Relaxed structures from a DFT study of the aqueous equilibrium [Mn(NH3)3(H2O)3]²⁺ ⇌ [Mn(NH3)3(OH)(H2O)]⁺ + H2O + H⁺

They can include metastable forms and fragments. Learned potentials proposed many of the starting structures.

A dissolved species (15 H, 1 Mn, 3 N and 3 O atoms, charge +2, sextet), relaxed in B3LYP-D4 in a continuum of water:
22
pbc="F F F"
Mn 0.027 0.062 -0.011
N -0.621 1.354 1.702
H 0.162 1.664 2.283
H -1.275 0.878 2.33
H -1.096 2.202 1.382
N -2.022 -0.708 -0.493
H -2.52 -1.031 0.341
H -1.999 -1.501 -1.139
H -2.62 0 -0.927
N 0.621 -1.7 1.242
H -0.031 -1.873 2.012
H 1.544 -1.578 1.667
H 0.665 -2.57 0.704
O -0.331 1.772 -1.487
O 0.986 -1 -1.799
O 2.091 1.032 0.144
H -0.861 1.574 -2.275
H 0.472 2.202 -1.823
H 0.813 -0.593 -2.663
H 0.764 -1.938 -1.914
H 2.431 1.198 1.038
H 2.802 0.555 -0.313

A dissolved species (13 H, 1 Mn, 3 N and 2 O atoms, charge +2, sextet), relaxed in B3LYP-D4 in a continuum of water:
19
pbc="F F F"
Mn -0.037 0.061 0.038
N -1.435 -0.413 1.646
H -1.228 0.093 2.512
H -1.426 -1.409 1.886
H -2.404 -0.187 1.402
N 1.254 -1.534 -0.707
H 1.473 -1.421 -1.701
H 2.151 -1.583 -0.216
H 0.821 -2.458 -0.613
N 0.114 2.019 -0.912
H 0.716 2.003 -1.742
H -0.795 2.373 -1.225
H 0.504 2.732 -0.288
O 1.458 0.74 1.588
O -1.661 -0.464 -1.451
H 2.315 1.056 1.259
H 1.674 0.105 2.29
H -1.439 -0.366 -2.391
H -2.056 -1.348 -1.374

A dissolved species (11 H, 1 Mn, 3 N and 1 O atoms, charge +2, sextet), relaxed in B3LYP-D4 in a continuum of water:
16
pbc="F F F"
Mn 0.004 0.002 -0.039
N 1.954 0.855 0.29
H 1.908 1.749 0.791
H 2.451 1.041 -0.587
H 2.563 0.245 0.844
N -1.139 -0.207 1.774
H -0.68 -0.816 2.46
H -1.295 0.691 2.244
H -2.066 -0.61 1.606
N 0.019 -1.787 -1.233
H 0.378 -2.598 -0.718
H 0.604 -1.695 -2.07
H -0.917 -2.046 -1.561
O -0.968 1.47 -1.257
H -0.942 2.402 -0.983
H -1.876 1.305 -1.561

A dissolved species (15 H, 1 Mn, 3 N and 3 O atoms, charge +2, sextet), relaxed in B3LYP-D4 in a continuum of water:
22
pbc="F F F"
Mn 0.06 0.019 0.042
N -1.843 1.196 -0.109
H -2.653 0.605 -0.314
H -2.063 1.696 0.757
H -1.809 1.904 -0.848
N -0.921 -1.917 0.6
H -0.256 -2.596 0.979
H -1.649 -1.8 1.31
H -1.371 -2.371 -0.2
N 0.245 -0.366 -2.159
H -0.175 0.382 -2.717
H 1.22 -0.439 -2.465
H -0.213 -1.234 -2.453
O 1.206 1.991 -0.141
O 0.297 0.436 2.278
O 2.163 -0.851 0.287
H 0.83 2.661 -0.734
H -0.429 0.153 2.856
H 2.378 -1.624 -0.26
H 2.391 -1.111 1.194
H 0.459 1.364 2.509
H 2.134 1.904 -0.413

A dissolved species with 12 outer waters (39 H, 1 Mn, 3 N and 15 O atoms, charge +2, sextet), relaxed in B3LYP-D4 in a continuum of water:
58
pbc="F F F"
Mn 0.096 -0.372 0.581
N -0.713 0.89 2.282
H 0.014 1.438 2.749
H -1.167 0.333 3.01
H -1.412 1.561 1.954
N -1.973 -1.082 0.017
H -2.016 -2.1 -0.101
H -2.311 -0.675 -0.856
H -2.67 -0.848 0.728
N 0.52 -2.199 1.836
H -0.322 -2.637 2.224
H 1.13 -1.979 2.626
H 0.999 -2.923 1.294
O -0.103 1.422 -0.811
O 0.971 -1.452 -1.231
O 2.155 0.366 1.109
H -0.87 1.355 -1.429
H 0.688 1.483 -1.409
H 0.635 -1.119 -2.101
H 0.821 -2.433 -1.208
H 2.242 1.311 1.405
H 2.809 0.224 0.392
O -4.34 -0.265 -2.483
H -4.183 -1.213 -2.623
H -4.718 -0.213 -1.59
O 3.462 -0.361 -1.215
H 2.667 -0.946 -1.291
H 4.234 -0.906 -1.428
O 2.471 4.244 -1.589
H 2.28 4.939 -2.236
H 1.71 4.257 -0.961
O 0.58 -4.102 -0.94
H -0.335 -4.21 -0.578
H 0.608 -4.65 -1.739
O 1.336 2.628 4.622
H 0.473 3.039 4.786
H 1.208 1.696 4.86
O 0.243 -0.257 -3.594
H -0.614 0.182 -3.394
H 0.899 0.451 -3.439
O 2.047 1.664 -2.467
H 2.729 1.076 -2.077
H 2.297 2.591 -2.234
O 0.409 3.882 0.227
H 0.058 3.024 -0.121
H -0.356 4.456 0.378
O -2.057 -3.645 2.801
H -2.892 -3.233 3.073
H -1.926 -4.376 3.425
O 2.283 2.911 2.009
H 1.581 3.35 1.478
H 1.922 2.845 2.921
O -2.025 1.161 -2.759
H -2.227 1.954 -3.278
H -2.88 0.673 -2.664
O -1.934 -4.192 0.107
H -2.01 -4.092 1.085
H -2.522 -4.924 -0.13

A dissolved species (10 H, 1 Mn, 3 N and 1 O atoms, charge +1, sextet), relaxed in B3LYP-D4 in a continuum of water:
15
pbc="F F F"
Mn -0.475 0.061 -0.116
N 0.647 1.86 0.447
H 0.329 2.255 1.337
H 0.558 2.607 -0.248
H 1.651 1.683 0.553
N -0.05 -1.358 1.502
H 0.953 -1.529 1.622
H -0.397 -1.03 2.408
H -0.482 -2.273 1.342
N 0.515 -0.738 -1.899
H 0.152 -1.658 -2.167
H 1.525 -0.853 -1.773
H 0.393 -0.132 -2.716
O -2.389 0.364 -0.5
H -2.93 0.741 0.207

A dissolved species (12 H, 1 Mn, 3 N and 2 O atoms, charge +1, sextet), relaxed in B3LYP-D4 in a continuum of water:
18
pbc="F F F"
Mn 0.204 0.182 -0.321
N 1.161 0.461 1.666
H 1.27 1.446 1.92
H 0.618 0.028 2.419
H 2.095 0.044 1.713
N 0.876 -1.986 -0.378
H 0.58 -2.463 -1.234
H 0.505 -2.536 0.402
H 1.895 -2.077 -0.335
N -1.945 -0.392 -0.346
H -2.101 -1.375 -0.585
H -2.392 -0.242 0.563
H -2.482 0.159 -1.022
O 1.043 0.883 -2.005
O -0.582 2.387 0.043
H 1.501 0.223 -2.544
H -1.034 2.767 -0.728
H -1.213 2.49 0.773

A dissolved species (10 H, 1 Mn, 3 N and 1 O atoms, charge +1, sextet), relaxed in B3LYP-D4 in a continuum of water:
15
pbc="F F F"
Mn -0.036 -0.098 0.473
N -1.401 1.418 -0.331
H -1.269 2.332 0.113
H -2.385 1.171 -0.192
H -1.281 1.565 -1.337
N 1.994 0.664 0.18
H 2.642 -0.063 -0.138
H 2.039 1.415 -0.515
H 2.392 1.047 1.043
N -0.27 -1.794 -0.899
H -1.171 -2.268 -0.785
H -0.215 -1.514 -1.883
H 0.45 -2.509 -0.762
O -0.309 -0.519 2.385
H -1.18 -0.847 2.649

A dissolved species with 12 outer waters (36 H, 1 Mn, 3 N and 14 O atoms, charge +1, sextet), relaxed in B3LYP-D4 in a continuum of water:
54
pbc="F F F"
Mn 0.068 -0.202 0.606
N 0.959 -0.092 2.625
H 0.901 0.836 3.05
H 0.522 -0.741 3.284
H 1.956 -0.342 2.571
N 0.955 -2.259 0.296
H 0.699 -2.593 -0.638
H 0.611 -2.947 0.97
H 1.976 -2.273 0.35
N -1.889 -1.065 0.029
H -1.85 -1.611 -0.834
H -2.187 -1.697 0.779
H -2.63 -0.373 -0.095
O 1.159 0.868 -0.764
O -1.197 1.594 1.285
H 1.703 0.29 -1.331
H -1.777 1.924 0.556
H -0.625 2.353 1.575
O -1.586 -0.334 -3.438
H -2.487 -0.258 -3.05
H -1.143 0.502 -3.159
O 2.601 2.515 0.655
H 2.085 1.879 0.056
H 3.022 3.151 0.059
O 2.47 -1.073 -2.455
H 1.63 -1.576 -2.615
H 2.836 -0.877 -3.33
O -0.469 1.965 -2.407
H 0.226 1.574 -1.756
H -0.026 2.662 -2.913
O -2.675 2.275 -0.922
H -3.052 3.166 -0.959
H -1.881 2.287 -1.523
O 0.547 3.474 2.125
H 1.341 3.21 1.586
H 0.353 4.387 1.867
O 4.202 -1.786 -0.468
H 3.579 -1.58 -1.208
H 4.38 -2.735 -0.539
O -2.375 0.331 3.411
H -2.011 0.835 2.641
H -3.308 0.589 3.464
O -4.076 0.291 -2.28
H -3.677 1.008 -1.732
H -4.437 -0.342 -1.642
O 0.074 -2.344 -2.701
H -0.579 -1.64 -2.959
H 0.024 -3.01 -3.403
O -2.02 -2.349 2.843
H -2.182 -1.406 3.087
H -2.669 -2.854 3.354
O 3.85 -0.843 2.112
H 4.139 -1.567 2.688
H 3.943 -1.2 1.197

A dissolved species with 12 outer waters (34 H, 1 Mn, 3 N and 13 O atoms, charge +1, sextet), relaxed in B3LYP-D4 in a continuum of water:
51
pbc="F F F"
Mn 0.359 0.112 0.958
N 1.347 1.941 1.555
H 0.699 2.673 1.879
H 1.808 2.303 0.71
H 2.068 1.833 2.272
N -0.147 -1.392 2.426
H 0.222 -2.29 2.083
H 0.245 -1.236 3.358
H -1.159 -1.519 2.541
N 1.88 -0.871 -0.257
H 1.531 -1.085 -1.195
H 2.168 -1.764 0.151
H 2.725 -0.31 -0.385
O -1.215 0.613 -0.211
H -1.775 1.31 0.184
O -0.732 4.007 2.353
H -0.642 4.829 1.848
H -1.499 3.541 1.94
O 0.9 -3.712 0.766
H 0.763 -4.658 0.921
H 0.382 -3.508 -0.055
O 4.311 0.848 -2.137
H 3.566 1.431 -1.842
H 4.785 0.611 -1.326
O 0.609 -1.301 -3.27
H 1.586 -1.303 -3.404
H 0.379 -0.372 -3.035
O -2.766 2.509 1.253
H -3.563 2.94 0.91
H -3.078 1.891 1.967
O -0.552 -3.073 -1.464
H -0.1 -2.466 -2.098
H -1.327 -2.558 -1.139
O -3.398 0.753 3.213
H -3.387 -0.166 2.842
H -4.278 0.86 3.603
O -3.19 -1.748 2.158
H -3.086 -1.724 1.171
H -3.887 -2.396 2.339
O 2.216 2.432 -1.382
H 1.391 2.068 -1.796
H 2.301 3.332 -1.731
O -2.631 -1.526 -0.482
H -2.117 -0.645 -0.417
H -3.36 -1.37 -1.101
O 3.373 -1.308 -3.556
H 3.724 -0.558 -3.013
H 3.719 -2.106 -3.13
O -0.02 1.263 -2.414
H -0.586 1.803 -2.985
H -0.564 1.061 -1.577

A dissolved species with 12 outer waters (38 H, 1 Mn, 3 N and 15 O atoms, charge +1, sextet), relaxed in B3LYP-D4 in a continuum of water:
57
pbc="F F F"
Mn -0.032 -0.666 -0.822
N -0.274 -0.624 1.44
H -1.198 -0.299 1.739
H -0.179 -1.576 1.803
H 0.414 -0.053 1.932
N 1.039 -2.652 -0.634
H 1.127 -3.181 -1.504
H 0.53 -3.241 0.035
H 1.983 -2.531 -0.258
N -2.096 -1.557 -1.073
H -2.256 -2.369 -0.474
H -2.844 -0.891 -0.867
H -2.224 -1.861 -2.043
O 0.271 -0.445 -2.918
O -0.959 1.541 -0.764
H 1.151 -0.736 -3.199
H -0.694 1.926 -1.632
H -0.422 2.013 -0.086
O 1.947 0.54 -0.388
H 1.619 1.261 0.209
H 2.322 1.036 -1.151
O 0.841 2.581 1.023
H 1.433 3.306 0.713
H 1.001 2.435 1.988
O 3.355 -1.188 1.159
H 2.935 -0.531 0.549
H 4.309 -1.035 1.088
O -0.665 -3.791 1.657
H -1.606 -3.496 1.722
H -0.624 -4.61 2.171
O 0.131 2.077 -3.213
H 0.178 1.044 -3.207
H -0.267 2.345 -4.054
O 1.293 1.965 3.637
H 1.672 1.049 3.648
H 0.466 1.901 4.138
O -1.53 -1.917 -4.166
H -0.832 -1.336 -3.729
H -1.97 -1.342 -4.809
O 2.575 4.288 -0.266
H 2.212 5.123 -0.598
H 2.634 3.699 -1.057
O 2.638 2.426 -2.307
H 3.313 2.422 -3.002
H 1.76 2.394 -2.772
O 2.409 -0.538 3.645
H 2.751 -0.792 2.75
H 1.751 -1.216 3.861
O -3.293 -0.162 2.083
H -3.477 0.362 1.261
H -3.898 0.184 2.755
O -3.592 1.189 -0.258
H -4.074 2.028 -0.222
H -2.652 1.427 -0.464
O -3.259 -2.888 1.876
H -3.836 -3.14 1.14
H -3.308 -1.9 1.916
